Relaxed structures from a DFT study of these cases:
- HfCl4 adsorbed on a full inhibitor layer of trimethoxy(propyl)silane (bound by Si(nPr)(OMe)3 → SiC5H13O2* + CH3O*; 1.7 per nm²) on bare TiN(100)
- the reaction HfCl4 → HfCl3* + Cl* at a full inhibitor layer of trimethoxy(propyl)silane (bound by Si(nPr)(OMe)3 → SiC5H13O2* + CH3O*; 1.7 per nm²) on bare TiN(100)
- the reaction [CH3O]* + HfCl4 → Cl* + [CH3O]HfCl3 at a full inhibitor layer of trimethoxy(propyl)silane (bound by Si(nPr)(OMe)3 → SiC5H13O2* + CH3O*; 1.7 per nm²) on bare TiN(100)
- HfCl4 adsorbed on a full inhibitor layer of trimethoxy(propyl)silane (bound by Si(nPr)(OMe)3 → SiC5H13O2* + CH3O*; 1.7 per nm²), less one molecule per cell, on bare TiN(100)
- the reaction [CH3O]* + HfCl4 → Cl* + [CH3O]HfCl3* at a full inhibitor layer of trimethoxy(propyl)silane (bound by Si(nPr)(OMe)3 → SiC5H13O2* + CH3O*; 1.7 per nm²), less one molecule per cell, on bare TiN(100)

They can include metastable forms and reference structures, such as a clean host or a free molecule. Learned potentials proposed many of the starting structures, and made any amorphous part.

A slab (C18Cl4H48HfN80O9Si3Ti80), relaxed in r2SCAN+rVV10 with the first 80 atoms held:
243
Lattice="13.3585 0 0 0 13.3585 0 0 0 27.5" pbc="T T F"
N 0 0 6
N 6.679 0 6
Ti 4.676 0.668 6
Ti 11.355 0.668 6
N 2.672 1.336 6
N 9.351 1.336 6
Ti 0.668 2.004 6
Ti 7.347 2.004 6
N 5.343 2.672 6
N 12.023 2.672 6
Ti 3.34 3.34 6
Ti 10.019 3.34 6
N 1.336 4.008 6
N 8.015 4.008 6
Ti 6.011 4.676 6
Ti 12.691 4.676 6
N 4.008 5.343 6
N 10.687 5.343 6
Ti 2.004 6.011 6
Ti 8.683 6.011 6
N 0 6.679 6
N 6.679 6.679 6
Ti 4.676 7.347 6
Ti 11.355 7.347 6
N 2.672 8.015 6
N 9.351 8.015 6
Ti 0.668 8.683 6
Ti 7.347 8.683 6
N 5.343 9.351 6
N 12.023 9.351 6
Ti 3.34 10.019 6
Ti 10.019 10.019 6
N 1.336 10.687 6
N 8.015 10.687 6
Ti 6.011 11.355 6
Ti 12.691 11.355 6
N 4.008 12.023 6
N 10.687 12.023 6
Ti 2.004 12.691 6
Ti 8.683 12.691 6
Ti 0 0 8.112
Ti 6.679 0 8.112
N 4.676 0.668 8.112
N 11.355 0.668 8.112
Ti 2.672 1.336 8.112
Ti 9.351 1.336 8.112
N 0.668 2.004 8.112
N 7.347 2.004 8.112
Ti 5.343 2.672 8.112
Ti 12.023 2.672 8.112
N 3.34 3.34 8.112
N 10.019 3.34 8.112
Ti 1.336 4.008 8.112
Ti 8.015 4.008 8.112
N 6.011 4.676 8.112
N 12.691 4.676 8.112
Ti 4.008 5.343 8.112
Ti 10.687 5.343 8.112
N 2.004 6.011 8.112
N 8.683 6.011 8.112
Ti 0 6.679 8.112
Ti 6.679 6.679 8.112
N 4.676 7.347 8.112
N 11.355 7.347 8.112
Ti 2.672 8.015 8.112
Ti 9.351 8.015 8.112
N 0.668 8.683 8.112
N 7.347 8.683 8.112
Ti 5.343 9.351 8.112
Ti 12.023 9.351 8.112
N 3.34 10.019 8.112
N 10.019 10.019 8.112
Ti 1.336 10.687 8.112
Ti 8.015 10.687 8.112
N 6.011 11.355 8.112
N 12.691 11.355 8.112
Ti 4.008 12.023 8.112
Ti 10.687 12.023 8.112
N 2.004 12.691 8.112
N 8.683 12.691 8.112
Ti 3.345 10.002 10.144
N 6.682 0.001 10.239
Ti 11.343 0.644 10.202
Ti 4.658 0.692 10.23
N 9.347 1.335 10.226
Ti 0.698 1.994 10.196
Ti 7.339 1.995 10.207
N 5.344 2.672 10.245
N 12.037 2.664 10.232
Ti 3.346 3.33 10.22
Ti 10.017 3.331 10.225
N 1.337 4.011 10.23
N 8 4.002 10.234
Ti 5.971 4.67 10.21
Ti 12.69 4.696 10.217
N 10.689 5.348 10.23
Ti 2.024 6.028 10.239
Ti 8.69 6.004 10.219
N 0.008 6.675 10.232
N 6.672 6.677 10.229
Ti 4.654 7.352 10.222
Ti 11.367 7.353 10.2
N 9.353 8.021 10.24
Ti 7.328 8.691 10.227
N 5.333 9.354 10.247
Ti 10.045 10.036 10.208
N 1.341 10.688 10.246
N 8.021 10.688 10.229
Ti 12.672 11.341 10.231
Ti 6.006 11.365 10.236
N 4.005 12.017 10.237
Ti 2.019 12.71 10.203
Ti 8.707 12.69 10.21
N 0.001 13.355 10.228
N 2.67 1.341 10.262
N 4.002 5.344 10.264
N 2.67 8.026 10.255
Ti 0.662 8.668 10.251
N 12.024 9.346 10.251
N 10.691 12.022 10.26
Ti 9.454 1.318 12.217
Ti 12.044 2.683 12.206
Ti 1.353 4.005 12.213
Ti 8.037 4.094 12.21
Ti 10.658 5.246 12.209
Ti 6.662 6.661 12.21
Ti 9.243 8.026 12.22
Ti 1.279 10.713 12.228
Ti 8.044 10.701 12.211
Ti 4.013 12.106 12.212
Ti 13.343 13.353 12.211
N 0.651 2.006 12.333
Ti 5.209 2.714 12.285
N 3.318 3.34 12.342
N 6.026 4.673 12.315
Ti 0.086 6.634 12.272
N 4.679 7.366 12.319
Ti 2.628 7.918 12.313
Ti 5.486 9.345 12.303
Ti 12.048 9.463 12.297
N 10.011 10.004 12.326
N 1.999 12.693 12.316
N 8.69 12.698 12.321
Ti 6.678 13.239 12.267
N 4.67 0.665 12.351
N 11.37 0.682 12.351
N 10.023 3.328 12.395
N 12.685 4.657 12.367
N 2.002 5.994 12.406
N 8.677 6.006 12.394
N 0.658 8.691 12.362
N 7.36 8.681 12.409
N 6.018 11.352 12.386
N 12.709 11.369 12.395
Ti 2.621 1.308 12.52
Ti 4.015 5.375 12.489
Ti 10.68 12.015 12.505
N 7.386 2.022 12.649
N 11.299 7.311 12.659
N 3.31 10.11 12.795
Si 7.079 1.853 14.312
Si 11.615 7.381 14.325
O 2.55 1.359 14.412
O 4.209 5.422 14.39
Si 3.521 9.748 14.435
O 10.563 11.963 14.402
O 6.784 0.213 14.494
H 9.781 0.992 14.499
O 5.64 2.631 14.549
O 13.136 6.704 14.537
O 5.157 9.438 14.547
O 2.714 8.301 14.57
O 11.791 9.01 14.57
H 5.699 6.828 14.657
H 1.935 12.424 14.729
H 8.537 7.154 14.843
H 2.055 3.288 14.948
H 0.966 10.968 14.916
H 8.55 11.868 14.869
H 4.767 0.047 14.977
H 0.725 2.105 15.038
H 6.17 5.138 14.978
H 9.456 10.327 15.001
H 8.726 3.433 15.073
H 12.747 4.722 15.069
H 1.084 5.243 15.102
C 5.34 5.857 15.056
C 9.525 11.422 15.135
H 5.757 11.925 15.085
C 1.808 2.238 15.189
H 11.159 2.981 15.151
C 0.061 5.544 15.323
H 10.388 5.524 15.323
H 7.014 9.784 15.343
C 5.736 12.995 15.28
C 1.674 11.635 15.435
C 9.626 1.498 15.466
C 8.418 2.445 15.452
H 2.766 6.517 15.564
C 10.492 6.589 15.58
H 4.252 3.623 15.662
C 6.032 9.436 15.668
H 12.1 10.7 15.667
H 11.757 1.456 15.833
C 4.948 2.799 15.795
C 9.103 7.199 15.783
C 2.603 7.568 15.79
C 12.172 9.622 15.803
C 2.944 10.861 15.813
C 10.931 2.17 15.853
H 4.401 1.892 16.041
H 9.194 8.259 16.041
H 9.414 0.666 16.14
H 5.138 6.014 16.128
H 6.129 8.425 16.067
H 13.195 9.337 16.066
H 3.717 11.565 16.136
H 1.612 7.731 16.219
H 9.677 11.599 16.214
H 2.019 2.095 16.259
H 0.076 12.805 16.322
H 5.913 13.179 16.343
H 13.335 5.779 16.387
H 8.057 2.611 16.473
H 11.03 6.593 16.539
H 3.363 7.895 16.507
H 5.659 10.096 16.455
H 5.665 3.038 16.585
H 8.206 5.412 16.617
H 11.489 9.314 16.601
C 0.972 12.259 16.631
H 2.744 10.223 16.686
H 10.873 2.601 16.857
C 8.331 6.467 16.875
H 7.339 6.893 17.032
H 1.638 12.964 17.135
H 0.668 11.505 17.362
H 8.866 6.517 17.826
Cl 8.267 9.898 18.295
Cl 7.66 0.319 18.436
Cl 11.24 12.363 18.519
Hf 9.042 11.935 19.123
Cl 8.947 11.819 21.427

A slab (C18H48N80O9Si3Ti80), relaxed in r2SCAN+rVV10 with the first 80 atoms held:
238
Lattice="13.3585 0 0 0 13.3585 0 0 0 25" pbc="T T F"
N 0 0 6
N 6.679 0 6
Ti 4.676 0.668 6
Ti 11.355 0.668 6
N 2.672 1.336 6
N 9.351 1.336 6
Ti 0.668 2.004 6
Ti 7.347 2.004 6
N 5.343 2.672 6
N 12.023 2.672 6
Ti 3.34 3.34 6
Ti 10.019 3.34 6
N 1.336 4.008 6
N 8.015 4.008 6
Ti 6.011 4.676 6
Ti 12.691 4.676 6
N 4.008 5.343 6
N 10.687 5.343 6
Ti 2.004 6.011 6
Ti 8.683 6.011 6
N 0 6.679 6
N 6.679 6.679 6
Ti 4.676 7.347 6
Ti 11.355 7.347 6
N 2.672 8.015 6
N 9.351 8.015 6
Ti 0.668 8.683 6
Ti 7.347 8.683 6
N 5.343 9.351 6
N 12.023 9.351 6
Ti 3.34 10.019 6
Ti 10.019 10.019 6
N 1.336 10.687 6
N 8.015 10.687 6
Ti 6.011 11.355 6
Ti 12.691 11.355 6
N 4.008 12.023 6
N 10.687 12.023 6
Ti 2.004 12.691 6
Ti 8.683 12.691 6
Ti 0 0 8.112
Ti 6.679 0 8.112
N 4.676 0.668 8.112
N 11.355 0.668 8.112
Ti 2.672 1.336 8.112
Ti 9.351 1.336 8.112
N 0.668 2.004 8.112
N 7.347 2.004 8.112
Ti 5.343 2.672 8.112
Ti 12.023 2.672 8.112
N 3.34 3.34 8.112
N 10.019 3.34 8.112
Ti 1.336 4.008 8.112
Ti 8.015 4.008 8.112
N 6.011 4.676 8.112
N 12.691 4.676 8.112
Ti 4.008 5.343 8.112
Ti 10.687 5.343 8.112
N 2.004 6.011 8.112
N 8.683 6.011 8.112
Ti 0 6.679 8.112
Ti 6.679 6.679 8.112
N 4.676 7.347 8.112
N 11.355 7.347 8.112
Ti 2.672 8.015 8.112
Ti 9.351 8.015 8.112
N 0.668 8.683 8.112
N 7.347 8.683 8.112
Ti 5.343 9.351 8.112
Ti 12.023 9.351 8.112
N 3.34 10.019 8.112
N 10.019 10.019 8.112
Ti 1.336 10.687 8.112
Ti 8.015 10.687 8.112
N 6.011 11.355 8.112
N 12.691 11.355 8.112
Ti 4.008 12.023 8.112
Ti 10.687 12.023 8.112
N 2.004 12.691 8.112
N 8.683 12.691 8.112
Ti 3.345 10.002 10.138
N 6.682 0 10.24
Ti 11.344 0.642 10.202
Ti 4.659 0.692 10.231
N 9.347 1.335 10.228
Ti 0.697 1.994 10.197
Ti 7.338 1.995 10.2
N 5.343 2.672 10.244
N 12.036 2.663 10.232
Ti 3.346 3.33 10.22
Ti 10.017 3.332 10.226
N 1.337 4.011 10.23
N 8 4.001 10.233
Ti 5.972 4.669 10.211
Ti 12.689 4.696 10.217
N 10.689 5.348 10.229
Ti 2.025 6.028 10.24
Ti 8.69 6.004 10.22
N 0.008 6.675 10.231
N 6.671 6.678 10.229
Ti 4.654 7.354 10.223
Ti 11.366 7.353 10.199
N 9.353 8.021 10.239
Ti 7.328 8.692 10.226
N 12.024 9.346 10.25
N 5.333 9.354 10.247
Ti 10.045 10.037 10.208
N 1.341 10.688 10.245
N 8.021 10.688 10.23
Ti 12.671 11.341 10.23
Ti 6.005 11.364 10.239
N 4.005 12.017 10.238
Ti 2.019 12.71 10.204
Ti 8.708 12.689 10.211
N 0.002 13.355 10.229
N 2.67 1.34 10.263
N 4.003 5.344 10.264
N 2.67 8.026 10.255
Ti 0.663 8.669 10.252
N 10.691 12.022 10.26
Ti 9.454 1.316 12.217
Ti 12.044 2.682 12.206
Ti 1.353 4.004 12.213
Ti 8.037 4.096 12.209
Ti 10.656 5.244 12.207
Ti 6.662 6.661 12.211
Ti 9.242 8.026 12.218
Ti 1.281 10.713 12.225
Ti 8.044 10.701 12.211
Ti 4.013 12.106 12.213
Ti 13.343 13.353 12.211
N 0.651 2.006 12.335
Ti 5.207 2.715 12.282
N 3.319 3.34 12.342
N 6.026 4.671 12.316
Ti 0.088 6.634 12.268
N 4.679 7.368 12.322
Ti 2.628 7.917 12.311
Ti 5.485 9.344 12.302
Ti 12.05 9.462 12.293
N 10.011 10.004 12.327
N 1.998 12.692 12.32
N 8.691 12.697 12.328
Ti 6.674 13.237 12.267
N 4.671 0.665 12.356
N 11.369 0.682 12.355
N 10.022 3.327 12.397
N 12.684 4.657 12.369
N 2.002 5.995 12.408
N 8.677 6.008 12.4
N 0.658 8.69 12.365
N 7.359 8.681 12.41
N 6.016 11.351 12.391
N 12.71 11.368 12.394
Ti 2.622 1.307 12.512
Ti 4.014 5.377 12.48
Ti 10.68 12.015 12.512
N 7.39 2.023 12.658
N 11.298 7.308 12.656
N 3.306 10.114 12.81
Si 7.075 1.857 14.313
Si 11.613 7.378 14.318
O 2.559 1.361 14.416
O 4.207 5.424 14.393
Si 3.516 9.75 14.444
O 10.588 11.954 14.413
O 6.793 0.215 14.504
O 13.134 6.706 14.545
H 9.752 0.965 14.569
O 5.633 2.63 14.551
H 5.715 6.814 14.637
O 2.711 8.303 14.584
O 11.792 9.007 14.565
O 5.154 9.445 14.559
H 1.992 12.479 14.774
H 2.036 3.29 14.929
H 8.545 7.267 14.891
H 9.426 10.328 14.924
H 0.99 11.043 14.896
H 4.79 0.042 15.037
H 0.723 2.092 15.029
H 6.168 5.124 14.979
C 5.344 5.853 15.049
H 8.597 11.91 14.968
H 11.126 2.978 15.088
H 8.706 3.437 15.103
H 12.745 4.722 15.066
H 1.082 5.243 15.101
C 1.804 2.238 15.18
C 9.558 11.4 15.157
H 5.795 11.932 15.156
C 0.058 5.543 15.324
H 10.337 5.538 15.288
C 5.771 13.007 15.324
H 6.995 9.816 15.374
C 9.61 1.51 15.516
C 8.395 2.45 15.479
C 1.7 11.675 15.452
H 4.23 3.628 15.636
H 2.788 6.513 15.566
C 10.485 6.591 15.576
H 12.164 10.688 15.645
C 6.026 9.414 15.677
C 10.914 2.216 15.847
C 4.931 2.812 15.787
C 9.123 7.242 15.825
C 2.613 7.562 15.799
C 12.265 9.611 15.765
C 2.944 10.859 15.833
H 11.749 1.512 15.864
H 13.312 9.341 15.935
H 4.389 1.904 16.044
H 6.161 8.386 16.016
H 5.148 6.028 16.121
H 9.261 8.285 16.129
H 9.42 0.704 16.23
H 1.622 7.709 16.234
H 3.731 11.536 16.178
H 9.764 11.477 16.237
H 2.014 2.111 16.253
H 0.099 12.84 16.334
H 13.334 5.773 16.39
H 5.967 13.219 16.38
H 8.015 2.625 16.492
H 11.04 6.543 16.525
H 3.372 7.892 16.517
H 5.626 10.015 16.499
H 5.64 3.072 16.578
H 8.146 5.458 16.568
H 11.661 9.28 16.616
C 0.982 12.278 16.649
H 2.712 10.212 16.692
H 10.863 2.72 16.817
C 8.333 6.486 16.887
H 7.366 6.95 17.091
H 1.645 12.965 17.182
H 0.659 11.508 17.357
H 8.889 6.446 17.828

A slab (C18H48N80O9Si3Ti80), relaxed in r2SCAN+rVV10 with the first 80 atoms held:
238
Lattice="13.3585 0 0 0 13.3585 0 0 0 25" pbc="T T F"
N 0 0 6
N 6.679 0 6
Ti 4.676 0.668 6
Ti 11.355 0.668 6
N 2.672 1.336 6
N 9.351 1.336 6
Ti 0.668 2.004 6
Ti 7.347 2.004 6
N 5.343 2.672 6
N 12.023 2.672 6
Ti 3.34 3.34 6
Ti 10.019 3.34 6
N 1.336 4.008 6
N 8.015 4.008 6
Ti 6.011 4.676 6
Ti 12.691 4.676 6
N 4.008 5.343 6
N 10.687 5.343 6
Ti 2.004 6.011 6
Ti 8.683 6.011 6
N 0 6.679 6
N 6.679 6.679 6
Ti 4.676 7.347 6
Ti 11.355 7.347 6
N 2.672 8.015 6
N 9.351 8.015 6
Ti 0.668 8.683 6
Ti 7.347 8.683 6
N 5.343 9.351 6
N 12.023 9.351 6
Ti 3.34 10.019 6
Ti 10.019 10.019 6
N 1.336 10.687 6
N 8.015 10.687 6
Ti 6.011 11.355 6
Ti 12.691 11.355 6
N 4.008 12.023 6
N 10.687 12.023 6
Ti 2.004 12.691 6
Ti 8.683 12.691 6
Ti 0 0 8.112
Ti 6.679 0 8.112
N 4.676 0.668 8.112
N 11.355 0.668 8.112
Ti 2.672 1.336 8.112
Ti 9.351 1.336 8.112
N 0.668 2.004 8.112
N 7.347 2.004 8.112
Ti 5.343 2.672 8.112
Ti 12.023 2.672 8.112
N 3.34 3.34 8.112
N 10.019 3.34 8.112
Ti 1.336 4.008 8.112
Ti 8.015 4.008 8.112
N 6.011 4.676 8.112
N 12.691 4.676 8.112
Ti 4.008 5.343 8.112
Ti 10.687 5.343 8.112
N 2.004 6.011 8.112
N 8.683 6.011 8.112
Ti 0 6.679 8.112
Ti 6.679 6.679 8.112
N 4.676 7.347 8.112
N 11.355 7.347 8.112
Ti 2.672 8.015 8.112
Ti 9.351 8.015 8.112
N 0.668 8.683 8.112
N 7.347 8.683 8.112
Ti 5.343 9.351 8.112
Ti 12.023 9.351 8.112
N 3.34 10.019 8.112
N 10.019 10.019 8.112
Ti 1.336 10.687 8.112
Ti 8.015 10.687 8.112
N 6.011 11.355 8.112
N 12.691 11.355 8.112
Ti 4.008 12.023 8.112
Ti 10.687 12.023 8.112
N 2.004 12.691 8.112
N 8.683 12.691 8.112
Ti 11.342 0.643 10.204
Ti 4.659 0.695 10.233
N 9.343 1.336 10.241
Ti 0.697 1.992 10.199
Ti 7.336 1.996 10.167
N 5.347 2.673 10.246
N 12.035 2.662 10.236
Ti 3.349 3.326 10.22
Ti 10.016 3.333 10.226
N 1.337 4.008 10.232
N 7.999 3.998 10.24
Ti 5.973 4.668 10.214
Ti 12.689 4.693 10.216
N 10.688 5.346 10.227
Ti 2.025 6.025 10.238
Ti 8.689 6.001 10.219
N 0.007 6.672 10.231
N 6.673 6.677 10.229
Ti 11.363 7.35 10.21
Ti 4.658 7.351 10.218
N 2.671 8.022 10.248
N 9.351 8.02 10.235
Ti 0.661 8.664 10.246
Ti 7.331 8.693 10.225
N 12.022 9.345 10.235
N 5.339 9.356 10.239
Ti 3.348 10.002 10.174
Ti 10.043 10.038 10.204
N 1.338 10.689 10.24
N 8.021 10.69 10.231
Ti 12.666 11.342 10.219
Ti 6.009 11.373 10.239
N 4.006 12.021 10.232
Ti 2.018 12.712 10.204
Ti 8.705 12.691 10.212
N 0 13.354 10.229
N 6.685 0.007 10.251
N 2.67 1.34 10.265
N 4.004 5.342 10.262
N 10.687 12.024 10.259
Ti 9.444 1.318 12.228
Ti 12.043 2.679 12.21
Ti 1.355 4.001 12.214
Ti 8.036 4.09 12.219
Ti 10.653 5.242 12.207
Ti 6.664 6.66 12.211
Ti 9.24 8.027 12.211
Ti 1.275 10.708 12.206
Ti 8.049 10.707 12.216
Ti 4.015 12.115 12.207
Ti 13.343 13.349 12.211
N 0.652 2.003 12.348
Ti 5.204 2.712 12.29
N 3.32 3.341 12.345
N 6.024 4.673 12.321
Ti 0.086 6.631 12.264
N 4.682 7.369 12.313
Ti 2.629 7.916 12.295
Ti 5.485 9.351 12.284
Ti 12.041 9.46 12.275
N 10.01 10.002 12.33
N 1.993 12.677 12.336
N 8.693 12.701 12.346
Ti 6.682 13.249 12.287
N 4.673 0.668 12.355
N 11.364 0.685 12.35
N 10.025 3.326 12.406
N 12.684 4.657 12.367
N 1.999 5.991 12.408
N 8.677 6.006 12.398
N 0.658 8.689 12.362
N 7.359 8.684 12.41
N 6.018 11.363 12.387
N 12.71 11.36 12.374
Ti 2.621 1.306 12.525
Ti 4.013 5.379 12.48
Ti 10.679 12.01 12.513
N 11.308 7.313 12.621
N 3.324 10.073 12.713
N 7.401 2.047 12.752
Si 11.589 7.43 14.288
O 2.563 1.252 14.417
Si 7.01 1.891 14.393
O 4.193 5.467 14.386
Si 3.506 9.791 14.371
O 10.729 12.058 14.4
O 5.506 2.587 14.519
O 11.843 9.057 14.507
O 5.143 9.501 14.533
O 6.79 0.234 14.565
O 13.07 6.708 14.592
H 5.714 6.836 14.631
O 2.713 8.35 14.586
H 9.448 0.227 14.916
H 0.726 1.999 15.003
H 6.145 5.145 14.983
C 5.328 5.883 15.047
H 9.298 7.009 14.965
H 4.797 0.12 15.146
H 12.591 4.73 15.059
H 5.708 11.953 15.09
H 3.149 12.082 15.125
H 9.164 2.637 15.157
H 0.944 5.183 15.171
H 6.904 8.713 15.187
H 0.373 9.426 15.245
C 10.378 13.09 15.246
H 0.952 0.258 15.255
H 11.16 0.51 15.304
C 1.474 1.234 15.27
H 3.839 3.425 15.333
C 13.282 5.522 15.36
H 10.302 5.667 15.404
C 10.268 6.767 15.423
H 12.526 10.758 15.377
C 5.76 13.007 15.362
C 12.693 9.683 15.466
H 1.803 11.075 15.52
H 2.746 6.559 15.561
C 6.058 9.267 15.596
C 2.9 11.1 15.551
C 8.191 2.597 15.664
C 4.701 2.861 15.671
H 7.911 3.649 15.823
C 2.582 7.608 15.799
H 6.424 10.215 15.997
H 4.373 1.932 16.136
H 5.128 6.069 16.116
H 1.584 7.765 16.214
H 1.785 1.416 16.31
H 10.203 12.717 16.267
H 5.276 3.458 16.382
H 13.165 5.738 16.425
H 5.596 8.686 16.396
H 6 13.102 16.426
H 3.331 7.926 16.531
H 12.438 9.352 16.477
H 8.454 0.814 16.86
C 10.278 7.269 16.871
H 10.181 8.359 16.87
C 8.354 1.89 17.021
C 3.369 11.039 17.011
H 4.462 10.999 17.052
H 8.182 6.875 17.239
H 11.24 7.047 17.346
H 3.264 13.166 17.39
H 9.297 2.213 17.474
H 3.016 10.113 17.479
H 6.268 1.767 17.642
H 9.251 5.565 17.733
C 9.152 6.653 17.693
C 2.885 12.236 17.82
H 1.794 12.298 17.812
C 7.223 2.151 18.007
H 7.096 3.221 18.188
H 9.141 7.03 18.717
H 3.217 12.182 18.859
H 7.424 1.671 18.966

A slab (C18Cl4H48HfN80O9Si3Ti80), relaxed in r2SCAN+rVV10 with the first 80 atoms held:
243
Lattice="13.3585 0 0 0 13.3585 0 0 0 27.5" pbc="T T F"
N 0 0 6
N 6.679 0 6
Ti 4.676 0.668 6
Ti 11.355 0.668 6
N 2.672 1.336 6
N 9.351 1.336 6
Ti 0.668 2.004 6
Ti 7.347 2.004 6
N 5.343 2.672 6
N 12.023 2.672 6
Ti 3.34 3.34 6
Ti 10.019 3.34 6
N 1.336 4.008 6
N 8.015 4.008 6
Ti 6.011 4.676 6
Ti 12.691 4.676 6
N 4.008 5.343 6
N 10.687 5.343 6
Ti 2.004 6.011 6
Ti 8.683 6.011 6
N 0 6.679 6
N 6.679 6.679 6
Ti 4.676 7.347 6
Ti 11.355 7.347 6
N 2.672 8.015 6
N 9.351 8.015 6
Ti 0.668 8.683 6
Ti 7.347 8.683 6
N 5.343 9.351 6
N 12.023 9.351 6
Ti 3.34 10.019 6
Ti 10.019 10.019 6
N 1.336 10.687 6
N 8.015 10.687 6
Ti 6.011 11.355 6
Ti 12.691 11.355 6
N 4.008 12.023 6
N 10.687 12.023 6
Ti 2.004 12.691 6
Ti 8.683 12.691 6
Ti 0 0 8.112
Ti 6.679 0 8.112
N 4.676 0.668 8.112
N 11.355 0.668 8.112
Ti 2.672 1.336 8.112
Ti 9.351 1.336 8.112
N 0.668 2.004 8.112
N 7.347 2.004 8.112
Ti 5.343 2.672 8.112
Ti 12.023 2.672 8.112
N 3.34 3.34 8.112
N 10.019 3.34 8.112
Ti 1.336 4.008 8.112
Ti 8.015 4.008 8.112
N 6.011 4.676 8.112
N 12.691 4.676 8.112
Ti 4.008 5.343 8.112
Ti 10.687 5.343 8.112
N 2.004 6.011 8.112
N 8.683 6.011 8.112
Ti 0 6.679 8.112
Ti 6.679 6.679 8.112
N 4.676 7.347 8.112
N 11.355 7.347 8.112
Ti 2.672 8.015 8.112
Ti 9.351 8.015 8.112
N 0.668 8.683 8.112
N 7.347 8.683 8.112
Ti 5.343 9.351 8.112
Ti 12.023 9.351 8.112
N 3.34 10.019 8.112
N 10.019 10.019 8.112
Ti 1.336 10.687 8.112
Ti 8.015 10.687 8.112
N 6.011 11.355 8.112
N 12.691 11.355 8.112
Ti 4.008 12.023 8.112
Ti 10.687 12.023 8.112
N 2.004 12.691 8.112
N 8.683 12.691 8.112
Ti 11.351 7.35 10.147
N 6.679 0.007 10.242
Ti 11.371 0.641 10.215
Ti 4.653 0.698 10.222
N 9.354 1.331 10.231
Ti 0.694 1.968 10.205
Ti 7.337 1.996 10.196
N 5.344 2.675 10.241
N 12.038 2.663 10.237
Ti 3.346 3.331 10.214
Ti 10.021 3.337 10.221
N 1.335 4.002 10.224
N 8.005 4.008 10.232
Ti 5.971 4.669 10.202
Ti 12.689 4.691 10.214
N 10.692 5.349 10.237
Ti 2.027 6.024 10.221
Ti 8.701 6.028 10.225
N 0.002 6.671 10.215
N 6.676 6.681 10.227
Ti 4.661 7.353 10.208
N 2.672 8.022 10.243
Ti 0.658 8.659 10.233
Ti 7.358 8.702 10.223
N 5.345 9.356 10.246
Ti 3.343 10.009 10.201
N 1.336 10.69 10.236
N 8.026 10.688 10.241
Ti 6.032 11.364 10.232
Ti 12.674 11.351 10.229
N 4.004 12.025 10.233
N 10.685 12.012 10.249
Ti 1.988 12.726 10.201
Ti 8.699 12.673 10.209
N 2.671 1.342 10.262
N 4.004 5.346 10.255
N 9.36 8.015 10.261
N 12.014 9.344 10.256
N 13.356 13.348 10.256
Ti 10.013 10.004 10.406
Ti 9.436 1.328 12.206
Ti 12.043 2.666 12.214
Ti 1.356 4.004 12.201
Ti 8.041 4.088 12.199
Ti 10.673 5.242 12.224
Ti 0.095 6.63 12.246
Ti 6.646 6.649 12.206
Ti 1.273 10.719 12.204
Ti 4.017 12.116 12.197
N 4.669 0.678 12.336
N 11.356 0.688 12.346
N 0.665 2.013 12.329
Ti 5.211 2.734 12.279
N 3.322 3.356 12.325
N 6.018 4.677 12.301
N 4.676 7.37 12.301
Ti 2.628 7.925 12.278
N 0.668 8.686 12.347
Ti 5.461 9.345 12.285
Ti 12.1 9.382 12.279
Ti 7.99 10.74 12.322
N 5.978 11.374 12.341
N 2.015 12.687 12.315
N 8.689 12.727 12.315
Ti 6.667 13.273 12.276
N 10.027 3.33 12.397
N 12.694 4.649 12.355
N 2.009 5.992 12.368
N 8.665 5.981 12.364
Ti 9.201 7.966 12.352
N 7.323 8.673 12.351
N 12.704 11.326 12.359
Ti 10.703 12.052 12.354
Ti 13.355 13.351 12.411
Ti 2.639 1.318 12.543
Ti 4.009 5.386 12.477
N 10.031 9.978 12.553
N 3.322 10.055 12.646
N 7.392 2.048 12.664
N 11.345 7.236 12.811
Si 7.07 1.922 14.33
Si 3.445 9.865 14.337
O 2.699 1.478 14.394
O 4.208 5.51 14.379
O 6.707 0.305 14.515
O 5.633 2.718 14.54
O 0.049 6.703 14.469
Si 11.785 7.143 14.451
O 10.629 12.008 14.466
H 5.705 6.921 14.576
O 2.655 8.432 14.631
O 5.059 9.56 14.591
Hf 10.023 10.112 14.694
H 3.209 12.194 14.746
H 0.155 4.647 14.771
H 6.21 5.231 14.836
O 11.879 8.84 14.811
Cl 7.801 10.989 14.846
Cl 0.017 13.256 14.832
H 10.873 0.633 14.921
H 1.688 5.553 14.865
Cl 8.838 7.891 14.907
H 0.931 2.328 15.021
H 2.357 3.419 14.972
C 5.382 5.943 14.98
H 4.717 0.353 15.118
H 9.328 2.421 15.092
C 0.63 5.564 15.124
H 0.547 9.136 15.089
H 1.732 11.435 15.053
H 9.199 13.331 15.075
C 2.013 2.395 15.188
H 10.03 5.65 15.229
H 5.541 12.128 15.19
C 10.265 13.142 15.234
C 2.801 11.323 15.281
H 12.869 10.556 15.419
C 5.648 13.196 15.365
C 8.337 2.54 15.547
C 12.979 9.477 15.542
H 8.204 3.63 15.636
H 4.296 3.773 15.662
H 11.611 5.055 15.678
C 10.984 5.955 15.667
H 6.609 8.743 15.663
C 5.055 3.016 15.819
H 3.144 6.882 15.895
C 2.598 7.823 15.926
C 5.63 9.167 15.852
H 5.255 6.082 16.064
H 4.608 2.121 16.25
H 0.511 5.642 16.204
H 1.557 7.637 16.183
H 2.192 2.196 16.253
H 5.007 8.422 16.341
H 10.444 12.941 16.292
H 5.915 -0.001 16.413
H 5.827 3.406 16.486
H 5.745 10.04 16.494
H 12.902 9.225 16.596
H 3.019 8.484 16.684
C 2.996 11.552 16.793
H 8.302 0.81 16.853
C 8.34 1.899 16.945
H 3.09 12.631 16.953
C 10.754 6.428 17.115
H 10.233 7.386 17.114
Cl 10.319 10.247 17.138
H 10.485 1.975 17.24
H 3.931 11.11 17.15
H 0.904 11.55 17.323
H 7.435 2.187 17.49
H 12.747 7.231 17.464
H 1.676 9.974 17.517
H 10.085 5.715 17.607
C 1.825 11.051 17.629
C 9.572 2.296 17.75
H 9.623 3.38 17.876
C 12.03 6.551 17.935
H 12.523 5.583 18.063
H 9.565 1.839 18.741
H 1.983 11.251 18.69
H 11.815 6.952 18.926
